Relaxed crystal structures

CaPbF6 (Fm-3m), relaxed in r2SCAN:
{"group": "Fm-3m", "cell": {"a": 8.622}, "sites": [["Ca", "4a", 0, 0, 0], ["Pb", "4b", 0.5, 0.5, 0.5], ["F", "24e", 0.2603, 0, 0]]}

CaThF6 (Pmma), relaxed in r2SCAN:
{"group": "Pmma", "cell": {"a": 7.108, "b": 4.03, "c": 7.024}, "sites": [["Ca", "2e", 0.25, 0, 0.3363], ["Th", "2f", 0.25, 0.5, 0.8251], ["F", "2e", 0.25, 0, 0.0033], ["F", "2f", 0.25, 0.5, 0.4992], ["F", "4i", 0.5793, 0, 0.3203], ["F", "4j", 0.5761, 0.5, 0.842]]}

PbZrF8 (P422), relaxed in r2SCAN:
{"group": "P422", "cell": {"a": 4.896, "c": 4.734}, "sites": [["Zr", "1a", 0, 0, 0], ["Pb", "1d", 0.5, 0.5, 0.5], ["F", "8p", 0.3131, 0.1796, 0.2474]]}

PbF4 (I-42m), relaxed in r2SCAN:
{"group": "I-42m", "cell": {"a": 4.83, "c": 5.146}, "sites": [["Pb", "2a", 0, 0, 0], ["F", "8i", 0.2186, 0.2186, 0.3434]]}

PbF4 (I41/a), relaxed in r2SCAN:
{"group": "I4_1/a", "origin": 1, "cell": {"a": 5.08, "c": 10.172}, "sites": [["Pb", "4a", 0, 0, 0], ["F", "16f", 0.2066, 0.3332, 0.0741]]}

PbF4 (I41/a), relaxed in PBE:
{"group": "I4_1/a", "origin": 1, "cell": {"a": 5.247, "c": 10.337}, "sites": [["Pb", "4a", 0, 0, 0], ["F", "16f", 0.2019, 0.3282, 0.0722]]}

PbZrF8 (P-4), relaxed in r2SCAN:
{"group": "P-4", "cell": {"a": 4.731, "c": 5.035}, "sites": [["Zr", "1a", 0, 0, 0], ["Pb", "1d", 0.5, 0.5, 0.5], ["F", "4h", 0.1764, 0.2518, 0.3348], ["F", "4h", 0.3139, 0.758, 0.16]]}

CaUF6 (Pmma), relaxed in r2SCAN:
{"group": "Pmma", "cell": {"a": 6.987, "b": 3.869, "c": 7.331}, "sites": [["Ca", "2e", 0.25, 0, 0.3108], ["U", "2f", 0.25, 0.5, 0.797], ["F", "2e", 0.25, 0, -0.0224], ["F", "2f", 0.25, 0.5, 0.4851], ["F", "4i", 0.5793, 0, 0.332], ["F", "4j", 0.566, 0.5, 0.8393]]}

CaCeF6 (Pmma), no spin, relaxed in r2SCAN:
{"group": "Pmma", "cell": {"a": 6.942, "b": 3.713, "c": 7.8}, "sites": [["Ca", "2e", 0.25, 0, 0.2559], ["Ce", "2f", 0.25, 0.5, 0.7495], ["F", "2e", 0.25, 0, -0.0561], ["F", "2f", 0.25, 0.5, 0.4645], ["F", "4i", 0.572, 0, 0.3461], ["F", "4j", 0.5566, 0.5, 0.8381]]}

PbF4 (P6222), relaxed in r2SCAN:
{"group": "P6_222", "cell": {"a": 5.584, "c": 7.156}, "sites": [["Pb", "3c", 0.5, 0, 0], ["F", "6j", 0.1283, 0.2566, 0.5], ["F", "6j", 0.376, 0.752, 0.5]]}

PbF4 (P62), relaxed in r2SCAN:
{"group": "P6_2", "cell": {"a": 5.492, "c": 7.256}, "sites": [["Pb", "3b", 0.5, 0.5, 0], ["F", "6c", 0.0655, 0.2623, 0.1326], ["F", "6c", 0.2626, 0.71, 0.8737]]}
